Relaxed point defects in Ag2CdSiS4 (Pmn21)

Each is one defect in a periodic cell, named by the atoms that it adds and removes. Nearby atoms may have rearranged, and its site needn't be the most stable one. Unless it was free, the lattice is the bulk crystal's, which may come from another functional.

One interstitial H atom (Ag12Cd6HS24Si6, charge +1), loosely relaxed in r2SCAN:
49
Lattice="0 7.0444 -6.6069 7.648 0 -6.6069 -7.648 -7.0444 -6.6069" pbc="T T T"
S 2.072 1.214 -17.354
Ag -2.016 -1.266 -16.565
S 3.586 2.335 -14.494
S 1.762 -1.36 -14.182
S 0.004 -4.314 -14.087
S -1.687 -1.265 -14.084
H 1.301 2.708 -14.097
S -0.031 2.899 -14.137
Cd -3.803 -2.575 -13.366
Si 0.027 -2.321 -13.362
Cd 3.879 4.582 -13.302
Ag -2.084 0.964 -13.067
Ag 2.434 0.623 -12.952
S 0.052 -2.164 -11.238
S -3.753 -2.807 -10.807
S 3.768 4.282 -10.773
S -2.087 -5.88 -10.724
S 5.53 1.245 -10.723
S 2.048 1.28 -10.657
S -2.109 1.249 -10.618
Cd -0.036 -4.468 -10.224
Ag -5.586 -1.228 -10.089
Cd -0.035 2.691 -10.063
Si -3.795 -4.785 -10.045
Si -3.883 2.296 -10.031
Si 3.816 2.308 -10.003
Ag -1.97 -1.235 -9.923
Ag 2.048 -1.165 -9.899
Ag 2.006 5.886 -9.887
S -3.732 -4.844 -7.905
S 3.807 2.214 -7.884
S -0.104 2.788 -7.504
S 5.938 -1.173 -7.439
S -1.754 -1.143 -7.421
S 1.753 -1.118 -7.397
S 1.742 5.812 -7.403
Ag -5.778 -5.814 -6.662
Cd -3.792 -2.612 -6.746
Si 0.007 -2.092 -6.71
Si -0.006 4.773 -6.739
Ag 5.796 1.244 -6.605
Ag -2.06 1.339 -6.617
Ag 1.752 1.345 -6.603
S -0.017 -2.102 -4.597
S -0.006 4.825 -4.615
S -3.85 -2.775 -4.193
S 2.103 1.24 -4.111
Cd 0.003 2.585 -3.442
Ag -2.078 -1.181 -3.313

One interstitial H atom (Ag12Cd6HS24Si6, charge -1), loosely relaxed in r2SCAN:
49
Lattice="0 7.0444 -6.6069 7.648 0 -6.6069 -7.648 -7.0444 -6.6069" pbc="T T T"
Ag -1.916 -1.192 -16.504
S 3.809 2.239 -14.487
S -0.147 2.707 -14.198
S -0.022 -4.256 -14.114
S 1.818 -1.291 -13.999
S -1.69 -1.202 -14.019
Cd -3.792 -2.555 -13.363
Ag 1.68 1.165 -13.411
Cd 3.788 4.532 -13.361
Si 0.042 -2.275 -13.338
Ag -1.899 1.215 -13.135
H 1.608 3.766 -12.555
S 0.007 -2.191 -11.217
S -2.119 -5.841 -10.751
S -3.788 -2.802 -10.8
S 2.041 1.348 -10.816
S 3.873 4.346 -10.762
S -5.556 1.185 -10.71
S -2.081 1.214 -10.655
S 5.49 1.239 -10.734
Cd -0.016 -4.457 -10.104
Si 3.783 2.345 -10.068
Si -3.843 -4.787 -10.033
Ag 2.024 -1.056 -9.999
Si -3.834 2.262 -10.007
Cd -0.01 2.723 -10.025
Ag -5.57 -1.229 -9.891
Ag 1.903 5.718 -9.939
Ag -1.98 -1.251 -9.789
S -3.873 -4.844 -7.909
S 3.747 2.249 -7.932
S 1.791 -1.099 -7.497
S -0.093 2.809 -7.45
S -1.496 -1.326 -7.371
S 5.931 -1.166 -7.376
S 1.744 5.834 -7.407
Cd -3.585 -2.56 -6.786
Ag -1.874 1.035 -6.668
Si 0.004 4.793 -6.713
Ag -5.877 -5.811 -6.603
Ag 1.726 1.282 -6.603
Ag 5.755 1.289 -6.646
Si 0.452 -2.522 -6.525
S 0.054 4.833 -4.581
S -0.211 -2.055 -4.49
S -3.929 -2.831 -4.222
S 2.075 1.194 -4.106
Cd -0.031 2.551 -3.475
Ag -2.302 -1.175 -3.236

One interstitial Li atom (Ag12Cd6LiS24Si6, charge -1), relaxed in r2SCAN:
49
Lattice="0 7.0444 -6.6069 7.648 0 -6.6069 -7.648 -7.0444 -6.6069" pbc="T T T"
Ag -2.034 -1.289 -16.446
S 3.86 1.942 -14.481
S 1.531 -1.314 -14.137
S 0.079 2.737 -14.098
S 5.893 5.742 -14.05
S -0.053 -4.342 -14.036
S -1.886 -1.275 -13.942
Cd 3.923 4.208 -13.355
Cd -3.932 -2.653 -13.301
Si -0.124 -2.324 -13.343
Ag 1.738 1.082 -13.161
Ag -1.791 1.255 -13.221
S 0.083 -2.278 -11.218
S -3.826 -2.91 -10.775
S 3.812 4.207 -10.775
S -2.086 -5.914 -10.683
S -5.584 1.048 -10.709
S -2.069 1.052 -10.73
S 2.016 1.243 -10.602
S 5.613 1.247 -10.603
Cd -0.108 2.611 -10.095
Si -3.831 -4.884 -9.968
Cd 0.021 -4.527 -10.049
Ag -5.615 -1.36 -9.954
Ag -1.98 -1.392 -9.984
Si -3.822 2.069 -10.013
Si 3.809 2.248 -9.972
Ag 2.208 -1.255 -9.888
Ag 1.971 5.747 -9.934
S -3.81 -4.872 -7.876
S 3.807 2.151 -7.848
S -1.463 -1.18 -7.582
S 0.093 2.785 -7.518
S 1.947 -1.344 -7.371
S 1.708 5.812 -7.427
Si 0.107 -2.286 -6.785
Si -0.007 4.746 -6.735
Ag -5.81 -5.863 -6.611
Li -4.694 -3.085 -6.575
Ag 1.788 1.091 -6.597
Ag 5.787 1.115 -6.575
Ag -1.564 1.215 -6.574
Cd -3.664 -0.596 -5.825
S -0.045 -2.183 -4.645
S -0.041 4.825 -4.612
S -3.852 -3.032 -4.232
S 2.071 1.153 -4.094
Cd 0.061 2.613 -3.377
Ag -2.188 -1.306 -3.332

One interstitial Zn atom (Ag12Cd6S24Si6Zn, charge +2), relaxed in r2SCAN:
49
Lattice="0 7.0444 -6.6069 7.648 0 -6.6069 -7.648 -7.0444 -6.6069" pbc="T T T"
S 2.023 1.169 -17.274
Ag -1.971 -1.214 -16.461
S 3.714 2.316 -14.49
S 0.139 -4.16 -14.111
S -0.2 2.862 -14.126
S -1.609 -1.187 -13.986
S 1.954 -1.155 -13.847
Cd -3.724 -2.565 -13.315
Ag 1.601 1.42 -13.304
Cd 3.844 4.604 -13.324
Si 0.104 -2.215 -13.243
Ag -1.863 1.199 -13.134
Zn 3.571 0.059 -12.102
S 0.069 -2.157 -11.127
S -2.066 -5.879 -10.778
S -3.859 -2.856 -10.755
S 5.445 1.118 -10.764
S 3.866 4.271 -10.775
S -2.154 1.134 -10.651
S 2.041 1.283 -10.689
Si -3.811 -4.871 -10.075
Cd -0.054 -4.46 -10.083
Ag 2.231 -1.191 -10.011
Si -3.892 2.21 -10.024
Si 3.822 2.331 -9.975
Cd -0.27 2.713 -10.002
Ag -2.038 -1.334 -9.893
Ag 2.076 5.819 -9.858
Ag -5.595 -1.234 -9.818
S -3.893 -5.079 -7.949
S 3.904 2.205 -7.876
S 1.71 -1.215 -7.489
S -0.032 2.739 -7.461
S -1.789 -1.177 -7.385
S 5.976 -1.193 -7.408
S 1.777 5.758 -7.383
Cd -3.673 -2.872 -6.884
Si -0.014 -2.223 -6.725
Ag 1.841 1.221 -6.712
Ag -1.99 1.288 -6.675
Ag 6.011 1.276 -6.655
Si 0.03 4.742 -6.701
Ag -5.972 -5.928 -6.555
S 0.062 -2.152 -4.6
S 0.003 4.831 -4.57
S -3.78 -2.878 -4.275
S 2.117 1.125 -4.207
Cd 0.218 2.611 -3.454
Ag -2.02 -1.331 -3.268

One interstitial Zn atom (Ag12Cd6S24Si6Zn), relaxed in r2SCAN:
49
Lattice="0 7.0444 -6.6069 7.648 0 -6.6069 -7.648 -7.0444 -6.6069" pbc="T T T"
Ag -2.043 -1.214 -16.439
S 3.829 2.048 -14.443
S 1.54 -1.229 -14.204
S -0.077 -4.292 -14.071
S 0.047 2.779 -14.089
S -1.837 -1.207 -13.948
Si -0.077 -2.286 -13.361
Cd 3.91 4.339 -13.356
Cd -3.906 -2.555 -13.33
Ag 1.718 1.122 -13.194
Ag -1.83 1.282 -13.202
Zn 3.834 -0.175 -12.051
S 0.132 -2.222 -11.239
S 7.565 4.858 -11.221
S -3.81 -2.806 -10.789
S 3.801 4.293 -10.776
S -2.075 -5.831 -10.665
S -5.559 1.133 -10.707
S -2.061 1.129 -10.699
S 2.036 1.309 -10.622
S 5.572 1.304 -10.632
Cd 0.043 -4.462 -10.054
Cd -0.122 2.696 -10.06
Si -3.81 -4.772 -9.995
Ag -5.655 -1.29 -10.037
Ag -1.913 -1.326 -10.035
Si -3.814 2.128 -9.973
Si 3.805 2.353 -9.952
Ag 2.19 -1.187 -9.897
Ag 1.97 5.82 -9.903
S -3.825 -4.729 -7.865
S 3.799 2.228 -7.841
S -1.516 -1.185 -7.586
S 0.039 2.812 -7.495
S 1.892 -1.259 -7.384
S 5.898 -1.228 -7.446
S 1.699 5.881 -7.404
Cd -3.81 -2.408 -6.801
Si 0.104 -2.26 -6.771
Si -0.015 4.794 -6.736
Ag -5.829 -5.75 -6.601
Ag -1.677 1.193 -6.603
Ag 1.784 1.175 -6.591
Ag 5.773 1.18 -6.558
S -0.038 -2.119 -4.637
S -3.822 -2.956 -4.154
S 2.104 1.222 -4.083
Cd 0.093 2.659 -3.394
Ag -2.176 -1.21 -3.337

One interstitial Mg atom (Ag12Cd6MgS24Si6, charge +2), relaxed in r2SCAN:
49
Lattice="0 7.0444 -6.6069 7.648 0 -6.6069 -7.648 -7.0444 -6.6069" pbc="T T T"
S 1.911 1.196 -17.218
Mg 0.058 0.017 -15.763
S 3.804 2.176 -14.491
S 1.738 -1.151 -14.177
S -1.681 -1.113 -14.179
S -0.025 2.818 -14.18
S -0.016 -4.201 -14.083
Cd -3.889 -2.62 -13.491
Si 0.014 -2.209 -13.403
Cd 3.829 4.461 -13.399
Ag -1.852 1.33 -13.205
Ag 1.753 1.296 -13.201
S 0.007 -1.887 -11.314
S -7.585 -2.19 -11.159
S -3.546 -2.943 -10.927
S 3.639 4.182 -10.843
S -2.186 1.209 -10.737
S 2.069 1.171 -10.72
S 5.566 1.181 -10.725
S -1.909 -5.898 -10.601
Cd -0.008 -4.044 -10.153
Cd -0.025 2.547 -10.05
Ag 5.493 5.548 -10.076
Si -3.744 -4.856 -10.002
Ag -5.348 -1.551 -10.041
Si -3.904 2.247 -9.997
Si 3.815 2.217 -10.05
Ag -2.092 -1.164 -9.864
Ag 1.913 5.845 -9.914
Ag 2.074 -1.198 -9.837
S -3.901 -4.851 -7.883
S 3.889 2.154 -7.915
S 0.036 2.818 -7.473
S -1.709 -1.161 -7.412
S 1.737 -1.2 -7.372
S 5.923 -1.203 -7.401
S 1.739 5.882 -7.398
Cd -3.688 -2.599 -6.757
Si 0.004 -2.247 -6.711
Si 0.013 4.803 -6.737
Ag -1.792 1.301 -6.598
Ag 1.848 1.263 -6.63
Ag -5.961 -5.81 -6.532
Ag 5.903 1.201 -6.539
S -0.071 -2.236 -4.591
S -3.942 -2.841 -4.216
S 2.17 1.194 -4.135
Cd 0.025 2.512 -3.448
Ag -2.116 -1.272 -3.307

One interstitial Mg atom (Ag12Cd6MgS24Si6), loosely relaxed in r2SCAN:
49
Lattice="0 7.0444 -6.6069 7.648 0 -6.6069 -7.648 -7.0444 -6.6069" pbc="T T T"
S 2.09 1.117 -17.218
Ag -2.008 -1.221 -16.419
S 3.831 1.885 -14.268
S 1.35 -1.115 -14.241
S -0.111 -4.26 -14.094
S -0.133 2.913 -14.14
S -1.984 -1.216 -13.917
Si -0.178 -2.237 -13.383
Cd -3.999 -2.618 -13.332
Ag 1.428 1.217 -13.308
Cd 4.012 4.242 -13.307
Ag -1.919 1.279 -13.164
Mg 3.851 0.013 -12.252
S 0.073 -2.212 -11.258
S 7.549 4.794 -11.245
S -3.849 -2.839 -10.797
S -2.092 -5.85 -10.663
S 2.105 1.204 -10.738
S 5.547 1.208 -10.703
S 3.816 4.252 -10.735
S -2.091 1.091 -10.635
Cd -0.113 2.633 -10.174
Cd 0.027 -4.453 -10.088
Si -3.827 -4.796 -9.977
Ag -1.987 -1.396 -9.987
Ag -5.681 -1.344 -10.02
Si 3.816 2.299 -9.967
Ag 2.135 -1.272 -9.896
Si -3.816 2.091 -9.834
Ag 1.975 5.794 -9.84
S -3.861 -4.712 -7.862
S 3.807 2.167 -7.868
S -1.24 -0.901 -7.658
S 0.232 2.904 -7.614
S 2.064 -1.325 -7.365
S 5.906 -1.238 -7.447
S 1.714 5.987 -7.352
Cd -3.758 -2.346 -6.771
Si 0.182 -2.154 -6.793
Si 0.025 4.843 -6.76
Ag 1.791 1.103 -6.596
Ag 5.791 1.166 -6.556
Ag -1.427 1.388 -6.61
Ag -5.835 -5.624 -6.499
S 0.022 -2.138 -4.649
S 2.106 1.172 -4.091
S -3.818 -3.012 -4.009
Cd 0.114 2.605 -3.403
Ag -2.104 -1.308 -3.332

One interstitial Mg atom (Ag12Cd6MgS24Si6, charge +1, atomic moments summing to 0.5 μB), loosely relaxed in r2SCAN:
49
Lattice="0 7.0444 -6.6069 7.648 0 -6.6069 -7.648 -7.0444 -6.6069" pbc="T T T"
S 2.079 1.143 -17.21
Ag -2.005 -1.231 -16.468
S 3.793 2.051 -14.328
S -0.013 -4.231 -14.11
S 1.632 -1.164 -14.05
S -0.193 2.9 -14.129
S -1.805 -1.198 -13.975
Cd -3.865 -2.582 -13.325
Si -0.062 -2.246 -13.329
Ag 1.469 1.284 -13.344
Cd 3.896 4.413 -13.322
Ag -1.868 1.227 -13.123
Mg 3.842 -0.004 -12.283
S 0.038 -2.203 -11.201
S -3.85 -2.824 -10.771
S 2.128 1.199 -10.772
S 5.537 1.202 -10.767
S 3.805 4.27 -10.762
S -2.093 -5.861 -10.717
S -2.094 1.116 -10.611
Cd -0.013 -4.473 -10.087
Cd -0.076 2.613 -10.149
Si -3.819 -4.807 -10.016
Si 3.83 2.314 -9.998
Ag -2 -1.352 -9.905
Ag -5.695 -1.311 -9.927
Ag 2.096 -1.264 -9.911
Si -3.828 2.149 -9.894
Ag 2.004 5.823 -9.834
S -3.861 -4.865 -7.881
S 3.857 2.194 -7.899
S 0.214 2.869 -7.603
S 1.844 -1.255 -7.415
S 5.929 -1.234 -7.434
S -1.607 -1.048 -7.442
S 1.754 5.925 -7.349
Cd -3.787 -2.61 -6.776
Si 0.051 -2.187 -6.729
Ag -1.533 1.411 -6.706
Si 0.043 4.812 -6.745
Ag 1.839 1.165 -6.627
Ag 5.872 1.2 -6.61
Ag -5.898 -5.733 -6.492
S 0.018 -2.15 -4.599
S -0.059 4.791 -4.621
S -3.811 -2.931 -4.105
S 2.116 1.166 -4.132
Cd 0.107 2.574 -3.441
Ag -2.078 -1.269 -3.302

One interstitial Al atom (Ag12AlCd6S24Si6, charge +3), loosely relaxed in r2SCAN:
49
Lattice="0 7.0444 -6.6069 7.648 0 -6.6069 -7.648 -7.0444 -6.6069" pbc="T T T"
S 1.773 1.406 -17.324
Al 0.294 -0.179 -16.556
Ag -1.962 -1.634 -16.515
S 1.193 -0.706 -14.525
S 3.727 2.142 -14.473
S 0.055 -4.025 -14.172
S -2.091 -1.167 -14.091
S -0.158 2.9 -14.139
Si -0.245 -2.042 -13.51
Cd -4.056 -2.7 -13.402
Cd 3.813 4.439 -13.369
Ag -1.939 1.245 -13.171
Ag 1.679 1.549 -13.087
S 0.071 -1.737 -11.438
S -7.443 -2.156 -11.174
S -3.526 -3.048 -10.862
S 3.755 4.208 -10.811
S -2.216 1.176 -10.698
S 2.082 1.224 -10.691
S 5.59 1.187 -10.696
S -1.719 -5.9 -10.641
Cd -0.091 -3.823 -10.081
Si -3.684 -4.988 -10.001
Si -3.904 2.241 -9.96
Si 3.845 2.239 -10.011
Cd -0.04 2.567 -10.024
Ag 1.931 5.746 -9.956
Ag -1.997 -1.237 -9.89
Ag 2.138 -1.156 -9.853
Ag -4.981 -2.054 -9.234
S -3.979 -4.944 -7.906
S 3.907 2.113 -7.883
S 1.682 5.886 -7.459
S 1.77 -1.188 -7.386
S 5.861 -1.153 -7.364
S -1.696 -1.095 -7.422
S -0.039 2.836 -7.427
Si -0.041 4.851 -6.795
Si 0.023 -2.172 -6.709
Ag 1.816 1.294 -6.673
Ag -6.096 -5.858 -6.608
Cd -3.078 -3 -6.573
Ag -1.883 1.314 -6.562
Ag 6.056 1.304 -6.628
S -0.105 -2.21 -4.584
S -3.946 -2.867 -4.211
S 2.243 1.089 -4.186
Cd 0.102 2.418 -3.457
Ag -2.161 -1.256 -3.274

One interstitial Al atom (Ag12AlCd6S24Si6, charge +1), relaxed in r2SCAN:
49
Lattice="0 7.0444 -6.6069 7.648 0 -6.6069 -7.648 -7.0444 -6.6069" pbc="T T T"
Ag -2.047 -1.194 -16.427
S 3.825 2.122 -14.439
S 1.567 -1.245 -14.21
S -0.095 -4.299 -14.087
S 0.005 2.781 -14.084
S -1.817 -1.203 -13.943
Si -0.07 -2.292 -13.365
Cd -3.882 -2.543 -13.304
Ag 1.707 1.124 -13.293
Cd 3.907 4.416 -13.342
Ag -1.871 1.271 -13.197
Al 3.846 0.005 -11.952
S 0.14 -2.226 -11.244
S 7.511 4.8 -11.237
S -3.83 -2.807 -10.773
S 3.793 4.313 -10.764
S -2.072 -5.831 -10.657
S -5.56 1.132 -10.686
S -2.081 1.1 -10.685
S 2.099 1.269 -10.677
S 5.524 1.275 -10.69
Cd 0.037 -4.462 -10.053
Ag -5.727 -1.324 -10.067
Cd -0.168 2.681 -10.094
Si -3.804 -4.774 -9.986
Ag -1.904 -1.368 -10.029
Si -3.819 2.127 -9.977
Ag 2.172 -1.247 -9.881
Si 3.809 2.393 -9.931
Ag 1.964 5.824 -9.843
S -3.848 -4.732 -7.854
S 3.819 2.239 -7.843
S -1.549 -1.192 -7.565
S 5.919 -1.223 -7.455
S 0.081 2.804 -7.54
S 1.862 -1.244 -7.394
S 1.714 5.883 -7.364
Cd -3.82 -2.405 -6.786
Si 0.091 -2.265 -6.761
Ag -1.673 1.214 -6.698
Si 0 4.781 -6.748
Ag -5.851 -5.742 -6.582
Ag 1.805 1.183 -6.595
Ag 5.78 1.163 -6.539
S -0.009 -2.13 -4.627
S -3.801 -2.95 -4.164
S 2.135 1.186 -4.099
Cd 0.189 2.644 -3.39
Ag -2.125 -1.251 -3.309

One interstitial Al atom (Ag12AlCd6S24Si6, charge +2, atomic moments summing to 0.6 μB), loosely relaxed in r2SCAN:
49
Lattice="0 7.0444 -6.6069 7.648 0 -6.6069 -7.648 -7.0444 -6.6069" pbc="T T T"
S 2.047 1.153 -17.289
Ag -2.055 -1.197 -16.435
S 3.792 2.255 -14.486
S -0.002 -4.244 -14.089
S -0.042 2.797 -14.078
S -1.723 -1.205 -13.966
S 1.745 -1.23 -14.029
Cd -3.804 -2.555 -13.288
Si -0.001 -2.268 -13.294
Ag 1.757 1.217 -13.316
Cd 3.852 4.545 -13.342
Ag -1.819 1.227 -13.179
Al 3.816 0.05 -11.903
S 0.079 -2.185 -11.169
S 7.534 4.846 -11.224
S 3.809 4.296 -10.781
S -2.046 -5.857 -10.732
S -3.85 -2.829 -10.741
S -2.12 1.115 -10.684
S 5.516 1.234 -10.722
S 2.117 1.253 -10.702
Si -3.784 -4.834 -10.043
Cd -0.008 -4.456 -10.049
Si -3.859 2.162 -10.022
Cd -0.274 2.723 -10.042
Ag -5.713 -1.284 -9.946
Ag -1.978 -1.337 -9.916
Ag 2.197 -1.237 -9.95
Si 3.828 2.384 -9.938
Ag 2.025 5.838 -9.838
S -3.852 -4.969 -7.913
S 3.845 2.221 -7.853
S 1.742 -1.222 -7.454
S 5.942 -1.219 -7.473
S 0.039 2.769 -7.516
S -1.727 -1.211 -7.418
S 1.749 5.817 -7.372
Cd -3.806 -2.706 -6.891
Si 0.02 -2.263 -6.722
Ag -1.823 1.266 -6.719
Si 0.011 4.763 -6.741
Ag -5.915 -5.84 -6.575
Ag 1.81 1.191 -6.643
Ag 5.862 1.196 -6.612
S 0.027 -2.129 -4.593
S -3.808 -2.909 -4.267
S 2.141 1.158 -4.162
Cd 0.366 2.748 -3.374
Ag -2.133 -1.261 -3.342

One interstitial O atom (Ag12Cd6OS24Si6, charge -2), loosely relaxed in r2SCAN:
49
Lattice="0 7.0444 -6.6069 7.648 0 -6.6069 -7.648 -7.0444 -6.6069" pbc="T T T"
S 1.874 1.031 -16.906
Ag -1.986 -1.238 -16.571
S 3.846 2.186 -14.621
S 0.135 -4.273 -14.107
S -1.648 -1.211 -14.073
S -0.071 2.776 -14.007
S 1.807 -1.266 -13.868
Cd 3.815 4.416 -13.583
Cd -3.771 -2.52 -13.467
Si 0.041 -2.301 -13.308
Ag 1.912 1.279 -13.333
Ag -1.961 1.244 -13.148
S -0.088 -2.289 -11.181
S -7.567 -2.195 -11.189
S -3.81 -2.842 -10.951
S -2.103 -5.892 -10.885
S 3.835 4.29 -10.906
S 2.094 1.287 -10.781
S 5.598 1.306 -10.763
S -2.064 1.105 -10.592
Si -3.949 2.329 -10.427
S 3.871 -2.503 -10.283
Si -3.815 -4.83 -10.165
Si 3.83 2.33 -10.105
Cd -0.08 2.535 -10.065
Cd -0.105 -4.529 -9.973
Ag 1.813 -1.096 -9.957
Ag 2.078 5.858 -9.925
Ag -2.111 -1.313 -9.791
Ag -5.486 -1.43 -9.743
S -3.84 -4.824 -8.123
S 3.819 2.244 -7.973
S -0.024 2.844 -7.497
S 1.648 -1.212 -7.406
S 1.761 5.88 -7.424
S -1.827 -1.277 -7.298
S 5.963 -1.167 -7.34
Ag 1.756 1.247 -6.754
Si -0.052 -2.281 -6.677
Ag -1.933 1.23 -6.676
Ag 5.892 1.326 -6.742
Si 0.044 4.809 -6.709
Ag -5.893 -5.921 -6.316
Cd -3.835 -2.663 -6.34
O -4.139 -4.616 -5.453
S 0.043 -2.229 -4.548
S 2.076 1.183 -4.271
Cd 0.091 2.591 -3.454
Ag -1.787 -1.021 -3.253

One interstitial O atom (Ag12Cd6OS24Si6), loosely relaxed in r2SCAN:
49
Lattice="0 7.0444 -6.6069 7.648 0 -6.6069 -7.648 -7.0444 -6.6069" pbc="T T T"
Ag -2.052 -1.295 -16.446
S 3.709 2.301 -14.477
S -0.06 2.191 -14.246
S -0.063 -4.352 -14.072
S 1.824 -1.462 -14.057
S -1.647 -1.251 -13.976
Cd 3.767 4.593 -13.403
Cd -3.792 -2.542 -13.329
Si 0.055 -2.381 -13.295
Ag 1.89 0.898 -13.293
Ag -1.953 1.101 -13.014
S 0.105 -2.359 -11.165
S 7.629 4.89 -11.208
S -2.188 -5.947 -10.775
S -3.736 -2.792 -10.771
S -5.444 1.134 -10.786
S 2.071 1.267 -10.791
S 3.774 4.304 -10.845
S 5.53 1.263 -10.741
S -2.033 1.232 -10.561
Cd -0.006 -4.717 -10.182
Si 3.792 2.326 -10.086
Cd 0.05 2.69 -10.096
Si -3.813 -4.778 -10.023
Ag -5.603 -1.272 -9.953
Si -3.819 2.27 -9.991
Ag -1.855 -1.28 -9.919
Ag 2.025 -1.13 -9.853
Ag 2.043 5.908 -9.874
S 3.788 2.297 -7.959
S -3.773 -4.874 -7.899
S -0.095 2.848 -7.522
S -1.666 -1.194 -7.412
S 5.915 -1.169 -7.442
S 1.747 5.834 -7.386
O 0.661 -3.382 -7.336
S 1.833 -0.821 -7.335
Ag -5.814 -5.795 -6.672
Cd -3.67 -2.664 -6.687
Si 0.172 -1.956 -6.66
Si -0.019 4.814 -6.733
Ag 5.68 1.225 -6.641
Ag -1.955 1.277 -6.637
Ag 1.785 1.586 -6.509
S 0.004 -2.047 -4.552
S -3.846 -2.792 -4.15
S 2.049 1.294 -4.062
Cd -0.05 2.649 -3.42
Ag -2.08 -1.162 -3.321

One interstitial O atom (Ag12Cd6OS24Si6, charge +2), loosely relaxed in r2SCAN:
49
Lattice="0 7.0444 -6.6069 7.648 0 -6.6069 -7.648 -7.0444 -6.6069" pbc="T T T"
S -0.01 -2.139 -17.789
Ag -2.059 -1.353 -16.448
S 3.798 2.341 -14.494
S -0.004 2.048 -14.238
S 0.038 -4.325 -14.072
S -1.687 -1.311 -13.976
S 1.739 -1.314 -14.021
Cd -3.868 -2.599 -13.314
Si 0.035 -2.353 -13.251
Ag 2.038 1.065 -13.296
Cd 3.854 4.631 -13.317
Ag -2.001 1.062 -13.171
S 0.066 -2.387 -11.121
S -2.193 -5.981 -10.772
S -3.713 -2.779 -10.763
S -5.414 1.084 -10.755
S 2.104 1.22 -10.76
S 3.749 4.277 -10.781
S 5.562 1.238 -10.716
S -2.03 1.257 -10.667
Cd 0.007 -4.798 -10.291
Si 3.822 2.283 -10.053
Cd 0.067 2.644 -10.074
Si -3.797 -4.774 -10.047
Si -3.803 2.287 -10.042
Ag -5.59 -1.356 -9.91
Ag -1.837 -1.202 -9.904
Ag 1.993 -1.168 -9.866
Ag 1.994 5.884 -9.864
S -3.736 -4.758 -7.889
S 3.804 2.201 -7.913
O 0.105 -3.408 -7.504
S -0.019 2.876 -7.499
S 5.948 -1.13 -7.424
S -1.725 -1.038 -7.386
S 1.786 -1.001 -7.351
S 1.762 5.879 -7.376
Cd -3.718 -2.507 -6.692
Si 0.039 -1.973 -6.654
Si 0.009 4.862 -6.707
Ag -5.71 -5.732 -6.644
Ag 5.8 1.311 -6.639
Ag -1.863 1.423 -6.609
Ag 1.771 1.432 -6.576
S -0.013 -2.108 -4.559
S -3.862 -2.773 -4.168
S 2.076 1.267 -4.064
Cd -0.014 2.631 -3.453
Ag -2.078 -1.204 -3.291

One interstitial O atom (Ag12Cd6OS24Si6, charge -1, atomic moments summing to 0.8 μB), loosely relaxed in r2SCAN:
49
Lattice="0 7.0444 -6.6069 7.648 0 -6.6069 -7.648 -7.0444 -6.6069" pbc="T T T"
S 1.925 0.896 -16.957
Ag -2.024 -1.308 -16.543
S 3.753 2.218 -14.659
S 0.154 -4.316 -14.054
S -0.055 2.801 -14.094
S -1.664 -1.261 -14.047
S 1.781 -1.247 -13.868
Cd 3.799 4.445 -13.555
Cd -3.77 -2.59 -13.41
Si 0.045 -2.336 -13.293
Ag -1.914 1.213 -13.268
Ag 1.854 1.293 -13.286
Ag -5.5 1.013 -12.896
S -0.063 -2.293 -11.16
S -3.77 -2.868 -10.876
S 3.792 4.275 -10.903
S -2.12 -5.934 -10.808
S -2.196 1.206 -10.769
S 2.06 1.247 -10.761
S 5.567 1.323 -10.813
Si -4.019 2.401 -10.361
S 4.099 -2.478 -10.341
Si -3.821 -4.853 -10.102
Cd -0.053 -4.576 -10.054
Si 3.796 2.311 -10.103
Cd -0.125 2.524 -10.122
Ag 1.96 -1.214 -10.04
Ag -2.07 -1.193 -9.866
Ag 2.055 5.846 -9.902
Ag -5.521 -1.548 -9.705
S -3.854 -4.816 -8.016
S 3.801 2.207 -7.97
S 1.663 -1.186 -7.469
S -0.012 2.847 -7.54
S -1.804 -1.225 -7.358
S 1.766 5.855 -7.396
S 5.956 -1.15 -7.331
Si -0.032 -2.258 -6.739
Ag 1.737 1.24 -6.691
Ag -1.933 1.299 -6.743
Ag 5.863 1.35 -6.679
Si 0.018 4.795 -6.698
Cd -3.796 -2.578 -6.392
O -4.612 -4.318 -5.296
S 0.068 -2.248 -4.61
S 0.052 4.826 -4.575
S 2.064 1.185 -4.194
Cd 0.038 2.585 -3.395
Ag -1.598 -0.928 -3.217

One interstitial O atom (Ag12Cd6OS24Si6, charge +1, atomic moments summing to 0.8 μB), loosely relaxed in r2SCAN:
49
Lattice="0 7.0444 -6.6069 7.648 0 -6.6069 -7.648 -7.0444 -6.6069" pbc="T T T"
Ag -2.045 -1.313 -16.459
S 3.743 2.316 -14.49
S -0.022 2.088 -14.269
S 0.009 -4.326 -14.084
S 1.768 -1.37 -14.058
S -1.684 -1.276 -13.984
Cd 3.809 4.606 -13.356
Cd -3.84 -2.579 -13.335
Si 0.032 -2.353 -13.288
Ag 1.984 0.982 -13.271
Ag -1.972 1.11 -13.099
S 0.085 -2.346 -11.158
S 7.638 4.886 -11.196
S -2.181 -5.961 -10.781
S -3.712 -2.787 -10.777
S -5.441 1.108 -10.774
S 2.078 1.247 -10.766
S 3.764 4.288 -10.812
S 5.536 1.239 -10.734
S -2.035 1.258 -10.623
Cd -0.004 -4.727 -10.275
Si 3.808 2.306 -10.067
Cd 0.058 2.687 -10.072
Si -3.796 -4.773 -10.046
Si -3.823 2.28 -10.02
Ag -5.584 -1.315 -9.95
Ag -1.848 -1.224 -9.918
Ag 2.02 5.885 -9.867
Ag 2.003 -1.137 -9.835
S -3.741 -4.813 -7.896
S 3.807 2.241 -7.936
S -0.051 2.85 -7.51
S 5.928 -1.157 -7.425
S -1.701 -1.145 -7.407
S 1.749 5.855 -7.381
O 0.445 -3.44 -7.334
S 1.798 -0.917 -7.327
Ag -5.757 -5.76 -6.664
Cd -3.724 -2.574 -6.684
Ag 5.777 1.27 -6.653
Si -0.007 4.825 -6.72
Si 0.096 -1.974 -6.635
Ag -1.904 1.339 -6.626
Ag 1.796 1.505 -6.518
S -0.028 -2.057 -4.534
S -3.881 -2.781 -4.157
S 2.07 1.275 -4.048
Cd -0.042 2.626 -3.456
Ag -2.114 -1.187 -3.291
